Relaxed structures: Pnma PtSi(101) on Pm-3m ZrIr3(110)

3 cells of PtSi(101) on 4 of ZrIr3(110), with [10-1] along [001]; the film is strained by +3.1% and −3.4% in the plane and −0.3% along its normal. The learned potential PET-MAD placed the film on the substrate, for up to three pairs of terminations. DFT then relaxed up to 6 Å on each side of the interface, with the rest of the substrate held and the rest of the film rigid, and the same atoms of each slab alone.

The interface (60 Ir, 36 Pt, 36 Si and 20 Zr atoms), relaxed in r2SCAN+rVV10:
152
Lattice="7.8855 0 0 0 11.1517 0 0 0 38.4" pbc="T T F"
Zr 0.002 2.788 6.871
Zr 3.945 2.788 6.871
Zr 0.002 8.364 6.871
Zr 3.945 8.364 6.871
Ir 0.001 5.571 6.951
Ir 3.943 5.571 6.951
Ir 0.001 11.146 6.951
Ir 3.943 11.146 6.951
Ir 1.971 1.395 8.138
Ir 5.914 1.395 8.138
Ir 1.972 4.174 8.134
Ir 5.915 4.174 8.134
Ir 1.971 6.971 8.138
Ir 5.914 6.971 8.138
Ir 1.972 9.75 8.134
Ir 5.915 9.75 8.134
Ir 0 2.786 9.546
Ir 3.943 2.786 9.546
Ir 0 8.362 9.546
Ir 3.943 8.362 9.546
Zr 0 0 9.613
Zr 3.943 0 9.613
Zr 0 5.575 9.613
Zr 3.943 5.575 9.613
Ir 1.972 1.402 10.977
Ir 5.914 1.402 10.977
Ir 1.972 4.171 10.979
Ir 5.914 4.171 10.979
Ir 1.972 6.978 10.977
Ir 5.914 6.978 10.977
Ir 1.972 9.747 10.979
Ir 5.914 9.747 10.979
Ir 0 0 12.371
Ir 3.943 0 12.371
Zr 0 2.788 12.371
Zr 3.943 2.788 12.371
Ir 0 5.576 12.371
Ir 3.943 5.576 12.371
Zr 0 8.364 12.371
Zr 3.943 8.364 12.371
Ir 1.971 1.394 13.765
Ir 5.914 1.394 13.765
Ir 1.971 4.182 13.765
Ir 5.914 4.182 13.765
Ir 1.971 6.97 13.765
Ir 5.914 6.97 13.765
Ir 1.971 9.758 13.765
Ir 5.914 9.758 13.765
Ir 3.943 8.363 15.125
Zr 7.884 0.007 15.155
Ir 3.941 2.787 15.179
Ir 7.88 2.788 15.153
Zr 3.942 5.577 15.165
Zr 7.884 5.567 15.155
Ir 7.885 8.363 15.164
Zr 3.941 11.148 15.16
Ir 5.912 1.41 16.543
Ir 5.914 4.167 16.549
Ir 1.956 6.963 16.492
Ir 5.92 6.964 16.518
Ir 1.957 9.758 16.487
Ir 5.92 9.761 16.517
Ir 1.972 1.397 16.551
Ir 1.974 4.18 16.556
Zr 0.038 2.789 17.928
Zr 4.02 8.363 17.856
Ir 3.943 0.021 17.962
Zr 3.942 2.789 18.024
Ir 3.942 5.552 17.969
Ir 7.879 5.603 18.009
Zr 7.753 8.365 18.021
Ir 7.877 11.123 18.004
Ir 1.977 7.062 19.149
Ir 1.978 9.674 19.147
Ir 5.97 1.328 19.25
Ir 1.967 1.231 19.299
Ir 5.982 4.228 19.268
Ir 1.963 4.339 19.327
Ir 5.818 6.86 19.343
Ir 5.807 9.858 19.356
Pt 0.033 2.75 20.898
Pt 3.894 8.326 20.922
Si 2.45 2.756 21.037
Pt 0.026 6.488 21.034
Pt 0.027 10.138 21.047
Pt 4.009 0.873 21.076
Si 5.578 2.748 21.147
Pt 4.018 4.615 21.099
Si 2.442 6.35 21.26
Si 2.447 10.273 21.289
Si 5.586 6.514 21.689
Si 5.592 10.136 21.704
Si 7.621 0.918 22.464
Si 7.62 4.574 22.471
Si 7.64 8.312 22.516
Si 2.944 8.316 23.194
Si 3.005 0.893 23.274
Si 3.006 4.598 23.288
Pt 1.437 2.741 23.401
Pt 5.322 8.321 23.396
Pt 5.4 0.804 23.462
Pt 5.405 4.699 23.473
Pt 1.41 6.448 23.476
Pt 1.411 10.187 23.485
Pt 7.664 0.904 24.983
Pt 3.732 2.756 25.005
Pt 7.667 4.582 24.987
Pt 3.709 6.484 25.03
Pt 7.634 8.319 24.972
Pt 3.713 10.179 25.031
Si 6.095 2.745 25.111
Si 6.092 6.454 25.155
Si 6.093 10.19 25.152
Si 1.382 2.734 25.878
Si 1.382 6.451 25.878
Si 1.382 10.169 25.878
Si 3.442 0.897 26.595
Si 3.442 4.614 26.595
Si 3.442 8.332 26.595
Si 6.641 0.889 27.33
Si 6.641 4.607 27.33
Si 6.641 8.324 27.33
Pt 1.133 0.879 27.434
Pt 1.133 4.596 27.434
Pt 1.133 8.313 27.434
Pt 5.082 2.752 27.486
Pt 5.082 6.47 27.486
Pt 5.082 10.187 27.486
Pt 3.437 0.891 28.99
Pt 7.433 2.744 28.993
Pt 3.437 4.609 28.99
Pt 7.433 6.461 28.993
Pt 3.437 8.326 28.99
Pt 7.433 10.178 28.993
Si 1.947 2.748 29.27
Si 1.947 6.466 29.27
Si 1.947 10.183 29.27
Si 5.172 2.744 29.971
Si 5.172 6.462 29.971
Si 5.172 10.179 29.971
Si 7.286 0.886 30.783
Si 7.286 4.604 30.783
Si 7.286 8.321 30.783
Pt 4.961 0.885 31.379
Pt 1.054 2.748 31.416
Pt 4.961 4.602 31.379
Pt 1.054 6.465 31.416
Pt 4.961 8.319 31.379
Pt 1.054 10.182 31.416
Si 2.562 0.891 31.55
Si 2.562 4.608 31.55
Si 2.562 8.325 31.55

The strained slab of Pnma PtSi(101) alone (36 Pt and 36 Si atoms), relaxed in r2SCAN+rVV10:
72
Lattice="7.8855 0 0 0 11.1517 0 0 0 24" pbc="T T F"
Si 2.357 2.667 6.594
Si 2.356 6.385 6.593
Si 2.356 10.102 6.592
Pt 3.809 0.8 6.747
Pt 3.809 4.519 6.747
Pt 3.809 8.236 6.747
Pt 7.87 2.701 6.925
Pt 7.87 6.418 6.925
Pt 7.87 10.135 6.924
Si 5.522 2.71 7.47
Si 5.522 6.426 7.471
Si 5.522 10.144 7.471
Si 7.572 0.843 8.279
Si 7.572 4.561 8.279
Si 7.572 8.278 8.279
Si 2.965 0.84 8.921
Si 2.965 4.558 8.921
Si 2.965 8.275 8.921
Pt 5.314 0.871 9.255
Pt 1.511 2.697 9.251
Pt 5.314 4.588 9.255
Pt 1.51 6.414 9.251
Pt 5.314 8.305 9.255
Pt 1.51 10.132 9.251
Pt 7.702 0.839 10.753
Pt 3.758 2.727 10.83
Pt 7.702 4.556 10.753
Pt 3.758 6.444 10.83
Pt 7.702 8.274 10.753
Pt 3.758 10.162 10.83
Si 6.138 2.704 10.91
Si 6.138 6.421 10.91
Si 6.138 10.139 10.91
Si 1.427 2.7 11.644
Si 1.427 6.418 11.644
Si 1.427 10.135 11.644
Si 3.487 0.863 12.36
Si 3.487 4.581 12.36
Si 3.487 8.298 12.36
Si 6.686 0.856 13.096
Si 6.686 4.573 13.096
Si 6.686 8.29 13.096
Pt 1.178 0.845 13.2
Pt 1.178 4.563 13.2
Pt 1.178 8.28 13.2
Pt 5.128 2.719 13.251
Pt 5.128 6.436 13.251
Pt 5.128 10.153 13.251
Pt 3.482 0.858 14.756
Pt 7.478 2.71 14.759
Pt 3.482 4.575 14.756
Pt 7.478 6.427 14.759
Pt 3.482 8.292 14.756
Pt 7.478 10.144 14.759
Si 1.993 2.715 15.036
Si 1.993 6.432 15.036
Si 1.993 10.149 15.036
Si 5.218 2.711 15.737
Si 5.218 6.428 15.737
Si 5.218 10.145 15.737
Si 7.331 0.853 16.549
Si 7.331 4.57 16.549
Si 7.331 8.287 16.549
Pt 5.006 0.851 17.144
Pt 5.006 4.569 17.144
Pt 5.006 8.286 17.144
Pt 1.099 2.714 17.182
Pt 1.099 6.431 17.182
Pt 1.099 10.149 17.182
Si 2.608 0.857 17.316
Si 2.608 4.574 17.316
Si 2.608 8.292 17.316

The interface (60 Ir, 36 Pt, 36 Si and 20 Zr atoms), relaxed in r2SCAN+rVV10:
152
Lattice="7.8855 0 0 0 11.1517 0 0 0 38.4" pbc="T T F"
Ir 1.972 1.425 6.815
Ir 5.915 1.425 6.815
Ir 1.975 4.158 6.814
Ir 5.918 4.158 6.814
Ir 1.972 7.001 6.815
Ir 5.915 7.001 6.815
Ir 1.975 9.734 6.814
Ir 5.918 9.734 6.814
Zr 0.002 0.005 8.036
Zr 3.944 0.005 8.036
Ir 0.004 2.791 8.031
Ir 3.946 2.791 8.031
Zr 0.002 5.58 8.036
Zr 3.944 5.58 8.036
Ir 0.004 8.367 8.031
Ir 3.946 8.367 8.031
Ir 1.972 1.381 9.459
Ir 5.915 1.381 9.459
Ir 1.971 4.195 9.459
Ir 5.913 4.195 9.459
Ir 1.972 6.957 9.459
Ir 5.915 6.957 9.459
Ir 1.971 9.771 9.459
Ir 5.913 9.771 9.459
Zr 3.942 2.79 10.843
Zr 7.884 2.79 10.843
Zr 3.942 8.366 10.843
Zr 7.884 8.366 10.843
Ir 0.002 0.001 10.852
Ir 3.945 0.001 10.852
Ir 0.002 5.577 10.852
Ir 3.945 5.577 10.852
Ir 1.971 1.394 12.236
Ir 5.914 1.394 12.236
Ir 1.971 4.182 12.236
Ir 5.914 4.182 12.236
Ir 1.971 6.97 12.236
Ir 5.914 6.97 12.236
Ir 1.971 9.758 12.236
Ir 5.914 9.758 12.236
Zr 0 0 13.63
Zr 3.943 0 13.63
Ir 0 2.788 13.63
Ir 3.943 2.788 13.63
Zr 0 5.576 13.63
Zr 3.943 5.576 13.63
Ir 0 8.364 13.63
Ir 3.943 8.364 13.63
Ir 1.967 1.407 15.024
Ir 5.917 1.4 15.026
Ir 1.972 4.192 15.046
Ir 5.919 4.179 15.037
Ir 1.972 6.96 15.047
Ir 5.917 6.973 15.037
Ir 1.967 9.743 15.024
Ir 5.916 9.752 15.027
Ir 3.943 0.001 16.374
Zr 0.008 2.796 16.372
Zr 3.945 2.799 16.362
Zr 0.007 8.354 16.37
Zr 3.945 8.353 16.366
Ir 7.88 11.151 16.411
Ir 0.008 5.576 16.475
Ir 3.951 5.575 16.454
Ir 1.944 1.415 17.82
Ir 5.938 1.438 17.81
Ir 5.931 4.178 17.834
Ir 5.931 6.976 17.838
Ir 1.946 9.739 17.817
Ir 5.938 9.713 17.815
Ir 1.98 4.15 17.87
Ir 1.981 7 17.87
Zr 3.964 0.003 18.96
Zr 7.853 0.004 19.102
Ir 3.938 2.749 19.134
Zr 3.936 5.57 19.134
Ir 3.929 8.4 19.142
Ir 7.865 2.78 19.217
Zr 0.071 5.574 19.186
Ir 7.877 8.377 19.209
Pt 5.873 1.613 20.886
Pt 1.974 3.734 20.897
Pt 1.968 7.361 20.898
Pt 5.881 9.507 20.876
Pt 1.906 11.107 21.116
Si 4.474 3.643 21.201
Pt 5.919 5.561 21.231
Si 4.477 7.474 21.196
Si 7.438 7.519 21.426
Si 7.455 3.601 21.463
Si 4.282 11.124 21.51
Si 7.52 11.118 21.907
Si 1.652 5.543 22.449
Si 1.663 1.912 22.484
Si 1.665 9.161 22.499
Si 4.887 1.802 23.261
Si 4.892 9.254 23.255
Pt 7.251 1.909 23.386
Pt 3.333 3.642 23.436
Si 4.923 5.522 23.383
Pt 3.338 7.405 23.433
Pt 7.249 9.165 23.387
Pt 7.37 5.471 23.56
Pt 3.294 11.089 23.599
Pt 1.669 1.819 24.985
Pt 1.758 5.527 25.002
Pt 5.645 7.37 25.042
Pt 1.669 9.218 24.99
Pt 5.705 11.108 25.045
Pt 5.636 3.675 25.051
Si 0.141 7.353 25.144
Si 0.147 3.683 25.167
Si 0.159 11.096 25.181
Si 3.324 3.648 25.905
Si 3.324 7.366 25.905
Si 3.324 11.083 25.905
Si 5.383 1.811 26.622
Si 5.383 5.529 26.622
Si 5.383 9.246 26.622
Si 0.697 1.804 27.357
Si 0.697 5.521 27.357
Si 0.697 9.238 27.357
Pt 3.074 1.794 27.462
Pt 7.024 3.667 27.513
Pt 3.074 5.511 27.462
Pt 7.024 7.384 27.513
Pt 3.074 9.228 27.462
Pt 7.024 11.101 27.513
Pt 5.379 1.806 29.017
Pt 1.489 3.658 29.02
Pt 5.379 5.523 29.017
Pt 1.489 7.375 29.02
Pt 5.379 9.24 29.017
Pt 1.489 11.092 29.02
Si 3.889 3.663 29.297
Si 3.889 7.38 29.297
Si 3.889 11.098 29.297
Si 7.114 3.659 29.998
Si 7.114 7.376 29.998
Si 7.114 11.094 29.998
Si 1.342 1.801 30.811
Si 1.342 5.518 30.811
Si 1.342 9.235 30.811
Pt 6.902 1.799 31.406
Pt 2.995 3.662 31.443
Pt 6.902 5.517 31.406
Pt 2.995 7.38 31.443
Pt 6.902 9.234 31.406
Pt 2.995 11.097 31.443
Si 4.504 1.805 31.578
Si 4.504 5.522 31.578
Si 4.504 9.24 31.578
